Relaxed structures from a DFT study of HCl adsorbed on Si-terminated tetragonal MoSi2(112) precovered with 3.2 CH per nm²

They can include metastable forms and reference structures, such as a clean host or a free molecule. Learned potentials proposed many of the starting structures, and made any amorphous part.

A slab (C4ClH5Mo24Si60), relaxed in rev-vdW-DF2 with the first 48 atoms held:
94
Lattice="12.8556 0 0 -3.222 9.6417 0 0 0 25" pbc="T T F"
Si 3.178 3.18 6
Si 9.606 3.18 6
Si -0.039 6.394 6
Si 6.389 6.394 6
Si 3.172 9.608 6
Si 9.6 9.608 6
Si 5.609 2.397 6.673
Si 12.036 2.397 6.673
Si 2.392 5.611 6.673
Si 8.82 5.611 6.673
Si -0.825 8.825 6.673
Si 5.603 8.825 6.673
Mo 1.581 1.583 7.321
Mo 8.009 1.583 7.321
Mo 4.793 4.797 7.321
Mo 11.22 4.797 7.321
Mo 1.576 8.011 7.321
Mo 8.004 8.011 7.321
Si 3.982 0.769 7.968
Si 10.41 0.769 7.968
Si 0.765 3.983 7.968
Si 7.193 3.983 7.968
Si 3.977 7.197 7.968
Si 10.404 7.197 7.968
Si 3.196 3.199 8.641
Si 9.624 3.199 8.641
Si -0.02 6.413 8.641
Si 6.407 6.413 8.641
Si 3.191 9.627 8.641
Si 9.619 9.627 8.641
Mo 5.597 2.385 9.289
Mo 12.024 2.385 9.289
Mo 2.38 5.599 9.289
Mo 8.808 5.599 9.289
Mo -0.836 8.813 9.289
Mo 5.591 8.813 9.289
Si 1.57 1.571 9.937
Si 7.997 1.571 9.937
Si 4.781 4.785 9.937
Si 11.209 4.785 9.937
Si 1.564 7.999 9.937
Si 7.992 7.999 9.937
Si 4 0.787 10.609
Si 10.428 0.787 10.609
Si 0.784 4.001 10.609
Si 7.212 4.001 10.609
Si 3.995 7.215 10.609
Si 10.423 7.215 10.609
Mo 3.189 3.191 11.262
Mo 9.624 3.2 11.318
Mo -0.022 6.401 11.328
Mo 6.404 6.414 11.274
Mo 3.199 9.628 11.321
Mo 9.621 9.619 11.302
Si 5.607 2.409 11.854
Si 12.031 2.399 11.889
Si 2.386 5.593 11.92
Si 8.83 5.604 11.855
Si -0.832 8.821 11.925
Si 5.594 8.819 11.922
Si 1.614 1.61 12.578
Si 8.004 1.599 12.642
Si 4.793 4.824 12.596
Si 1.595 8.008 12.638
Si 8.006 8.039 12.597
Si -1.609 4.835 12.668
Mo 3.998 0.842 13.142
Mo 10.429 0.804 13.182
Mo 0.824 3.945 13.181
Mo 7.184 4.043 13.163
Mo 4.007 7.198 13.194
Mo 10.419 7.212 13.202
Si 6.24 0.042 13.886
Si 12.69 0.063 13.853
Si 3.178 3.186 13.878
Si 9.403 3.295 13.861
Si 6.335 6.42 13.895
Si -0.107 6.544 13.968
Si 5.491 2.594 14.342
Si 8.636 5.85 14.34
Si -0.718 2.451 14.408
Si 2.598 5.492 14.464
Si -0.579 8.835 14.488
Si 5.809 8.773 14.459
C 10.42 2.334 14.995
C 0.842 5.367 14.982
C -2.344 8.749 14.972
C 4.052 8.682 14.995
H 10.092 2.09 16.008
H 0.495 5.048 15.968
H 4.593 6.06 16.016
H 3.7 8.432 16
H -2.7 8.489 15.974
Cl 5.028 5.803 17.234

A slab (C4ClH5Mo24Si60), relaxed in rev-vdW-DF2 with the first 48 atoms held:
94
Lattice="12.8556 0 0 -3.222 9.6417 0 0 0 25" pbc="T T F"
Si 3.178 3.18 6
Si 9.606 3.18 6
Si -0.039 6.394 6
Si 6.389 6.394 6
Si 3.172 9.608 6
Si 9.6 9.608 6
Si 5.609 2.397 6.673
Si 12.036 2.397 6.673
Si 2.392 5.611 6.673
Si 8.82 5.611 6.673
Si -0.825 8.825 6.673
Si 5.603 8.825 6.673
Mo 1.581 1.583 7.321
Mo 8.009 1.583 7.321
Mo 4.793 4.797 7.321
Mo 11.22 4.797 7.321
Mo 1.576 8.011 7.321
Mo 8.004 8.011 7.321
Si 3.982 0.769 7.968
Si 10.41 0.769 7.968
Si 0.765 3.983 7.968
Si 7.193 3.983 7.968
Si 3.977 7.197 7.968
Si 10.404 7.197 7.968
Si 3.196 3.199 8.641
Si 9.624 3.199 8.641
Si -0.02 6.413 8.641
Si 6.407 6.413 8.641
Si 3.191 9.627 8.641
Si 9.619 9.627 8.641
Mo 5.597 2.385 9.289
Mo 12.024 2.385 9.289
Mo 2.38 5.599 9.289
Mo 8.808 5.599 9.289
Mo -0.836 8.813 9.289
Mo 5.591 8.813 9.289
Si 1.57 1.571 9.937
Si 7.997 1.571 9.937
Si 4.781 4.785 9.937
Si 11.209 4.785 9.937
Si 1.564 7.999 9.937
Si 7.992 7.999 9.937
Si 4 0.787 10.609
Si 10.428 0.787 10.609
Si 0.784 4.001 10.609
Si 7.212 4.001 10.609
Si 3.995 7.215 10.609
Si 10.423 7.215 10.609
Mo 3.196 3.199 11.319
Mo 9.617 3.191 11.262
Mo -0.023 6.415 11.276
Mo 6.405 6.401 11.328
Mo 3.193 9.618 11.303
Mo 9.625 9.629 11.318
Si 12.035 2.408 11.847
Si 5.603 2.397 11.89
Si 2.403 5.603 11.852
Si 8.814 5.592 11.923
Si -0.833 8.822 11.919
Si 5.595 8.821 11.926
Si 8.042 1.61 12.577
Si 11.22 4.827 12.589
Si 1.575 8.037 12.599
Si 8.022 8.006 12.635
Si 1.57 1.594 12.655
Si 4.822 4.834 12.669
Mo 10.426 0.842 13.14
Mo 3.998 0.801 13.188
Mo 7.256 3.945 13.182
Mo 0.755 4.045 13.162
Mo 3.992 7.211 13.203
Mo 10.435 7.204 13.181
Si 12.661 0.033 13.884
Si 6.261 0.062 13.853
Si 9.609 3.187 13.881
Si 2.974 3.291 13.863
Si -0.107 6.401 13.909
Si 6.326 6.544 13.97
Si 11.931 2.578 14.327
Si 2.208 5.85 14.331
Si 5.712 2.454 14.407
Si 9.044 5.496 14.477
Si -0.612 8.743 14.457
Si 5.851 8.833 14.488
C 3.999 2.339 14.998
C 7.28 5.366 14.981
C -2.375 8.685 15.009
C 4.086 8.748 14.971
H 3.663 2.104 16.011
H 6.928 5.042 15.964
H -2.759 8.307 15.961
H 3.73 8.488 15.973
H 1.115 0.674 16.323
Cl 1.125 1.569 17.291

A slab (C4ClH5Mo24Si60), relaxed in rev-vdW-DF2 with the first 48 atoms held:
94
Lattice="12.8556 0 0 -3.222 9.6417 0 0 0 25" pbc="T T F"
Si 3.178 3.18 6
Si 9.606 3.18 6
Si -0.039 6.394 6
Si 6.389 6.394 6
Si 3.172 9.608 6
Si 9.6 9.608 6
Si 5.609 2.397 6.673
Si 12.036 2.397 6.673
Si 2.392 5.611 6.673
Si 8.82 5.611 6.673
Si -0.825 8.825 6.673
Si 5.603 8.825 6.673
Mo 1.581 1.583 7.321
Mo 8.009 1.583 7.321
Mo 4.793 4.797 7.321
Mo 11.22 4.797 7.321
Mo 1.576 8.011 7.321
Mo 8.004 8.011 7.321
Si 3.982 0.769 7.968
Si 10.41 0.769 7.968
Si 0.765 3.983 7.968
Si 7.193 3.983 7.968
Si 3.977 7.197 7.968
Si 10.404 7.197 7.968
Si 3.196 3.199 8.641
Si 9.624 3.199 8.641
Si -0.02 6.413 8.641
Si 6.407 6.413 8.641
Si 3.191 9.627 8.641
Si 9.619 9.627 8.641
Mo 5.597 2.385 9.289
Mo 12.024 2.385 9.289
Mo 2.38 5.599 9.289
Mo 8.808 5.599 9.289
Mo -0.836 8.813 9.289
Mo 5.591 8.813 9.289
Si 1.57 1.571 9.937
Si 7.997 1.571 9.937
Si 4.781 4.785 9.937
Si 11.209 4.785 9.937
Si 1.564 7.999 9.937
Si 7.992 7.999 9.937
Si 4 0.787 10.609
Si 10.428 0.787 10.609
Si 0.784 4.001 10.609
Si 7.212 4.001 10.609
Si 3.995 7.215 10.609
Si 10.423 7.215 10.609
Mo 3.197 3.196 11.308
Mo 9.624 3.197 11.308
Mo -0.026 6.409 11.274
Mo 6.401 6.409 11.272
Mo 3.197 9.621 11.317
Mo 9.624 9.622 11.316
Si 2.4 5.612 11.841
Si 8.825 5.615 11.845
Si 5.594 2.403 11.92
Si 12.021 2.404 11.919
Si -0.828 8.803 11.928
Si 5.599 8.804 11.928
Si 1.586 1.579 12.621
Si 8.015 1.581 12.621
Si 4.805 4.838 12.621
Si 11.23 4.839 12.622
Si 1.598 8.037 12.616
Si 8.027 8.039 12.613
Mo 0.772 4.05 13.14
Mo 7.2 4.051 13.138
Mo 4 0.784 13.181
Mo 10.427 0.785 13.178
Mo 4.012 7.181 13.199
Mo 10.436 7.186 13.194
Si 2.988 3.246 13.848
Si 9.418 3.251 13.851
Si -0.079 6.405 13.895
Si 6.362 6.408 13.89
Si 6.3 0.098 13.956
Si 12.723 0.094 13.954
Si 2.23 5.793 14.302
Si 8.673 5.784 14.316
Si -0.634 2.414 14.451
Si 5.796 2.418 14.453
Si -0.588 8.736 14.496
Si 5.846 8.736 14.496
C 4.041 2.322 14.979
C 10.467 2.32 14.979
C -2.35 8.624 14.992
C 4.083 8.625 14.992
H 4.308 5.807 15.942
H 3.709 2.093 15.996
H 10.13 2.075 15.991
H -2.71 8.278 15.965
H 3.73 8.297 15.974
Cl 4.844 5.583 17.125

A slab (C4ClH5Mo24Si60), relaxed in rev-vdW-DF2 with the first 48 atoms held:
94
Lattice="12.8556 0 0 -3.222 9.6417 0 0 0 25" pbc="T T F"
Si 3.178 3.18 6
Si 9.606 3.18 6
Si -0.039 6.394 6
Si 6.389 6.394 6
Si 3.172 9.608 6
Si 9.6 9.608 6
Si 5.609 2.397 6.673
Si 12.036 2.397 6.673
Si 2.392 5.611 6.673
Si 8.82 5.611 6.673
Si -0.825 8.825 6.673
Si 5.603 8.825 6.673
Mo 1.581 1.583 7.321
Mo 8.009 1.583 7.321
Mo 4.793 4.797 7.321
Mo 11.22 4.797 7.321
Mo 1.576 8.011 7.321
Mo 8.004 8.011 7.321
Si 3.982 0.769 7.968
Si 10.41 0.769 7.968
Si 0.765 3.983 7.968
Si 7.193 3.983 7.968
Si 3.977 7.197 7.968
Si 10.404 7.197 7.968
Si 3.196 3.199 8.641
Si 9.624 3.199 8.641
Si -0.02 6.413 8.641
Si 6.407 6.413 8.641
Si 3.191 9.627 8.641
Si 9.619 9.627 8.641
Mo 5.597 2.385 9.289
Mo 12.024 2.385 9.289
Mo 2.38 5.599 9.289
Mo 8.808 5.599 9.289
Mo -0.836 8.813 9.289
Mo 5.591 8.813 9.289
Si 1.57 1.571 9.937
Si 7.997 1.571 9.937
Si 4.781 4.785 9.937
Si 11.209 4.785 9.937
Si 1.564 7.999 9.937
Si 7.992 7.999 9.937
Si 4 0.787 10.609
Si 10.428 0.787 10.609
Si 0.784 4.001 10.609
Si 7.212 4.001 10.609
Si 3.995 7.215 10.609
Si 10.423 7.215 10.609
Mo 3.192 3.194 11.272
Mo 9.623 3.19 11.278
Mo -0.011 6.41 11.303
Mo 6.411 6.41 11.315
Mo 3.186 9.627 11.315
Mo 9.607 9.629 11.312
Si 5.617 2.388 11.851
Si 12.039 2.389 11.912
Si 2.4 5.602 11.92
Si 8.808 5.593 11.92
Si -0.829 8.837 11.857
Si 5.586 8.838 11.922
Si 1.574 1.625 12.63
Si 8.049 1.62 12.635
Si -1.604 4.811 12.565
Si 4.819 4.826 12.618
Si 8.02 8.012 12.626
Si 1.558 7.998 12.678
Mo 3.965 0.835 13.15
Mo 10.43 7.195 13.147
Mo 10.434 0.819 13.169
Mo 0.803 4 13.171
Mo 7.239 3.966 13.193
Mo 3.994 7.219 13.188
Si 6.203 0.082 13.857
Si 3.127 3.203 13.888
Si 9.631 3.181 13.907
Si -0.142 6.485 13.919
Si 6.306 6.535 13.936
Si 9.679 9.446 13.889
Si 5.429 2.635 14.328
Si 11.966 2.602 14.424
Si -0.724 8.817 14.351
Si 5.763 8.849 14.447
Si 2.594 5.536 14.476
Si 9.072 5.509 14.476
C 11.897 0.852 14.976
C 0.839 5.404 15.005
C 7.306 5.423 14.973
C 4.011 8.757 14.979
H 11.637 0.524 15.988
H 0.485 5.093 15.991
H 6.954 5.103 15.958
H 3.671 8.511 15.989
H 2.552 1.086 16.116
Cl 2.314 1.892 17.129
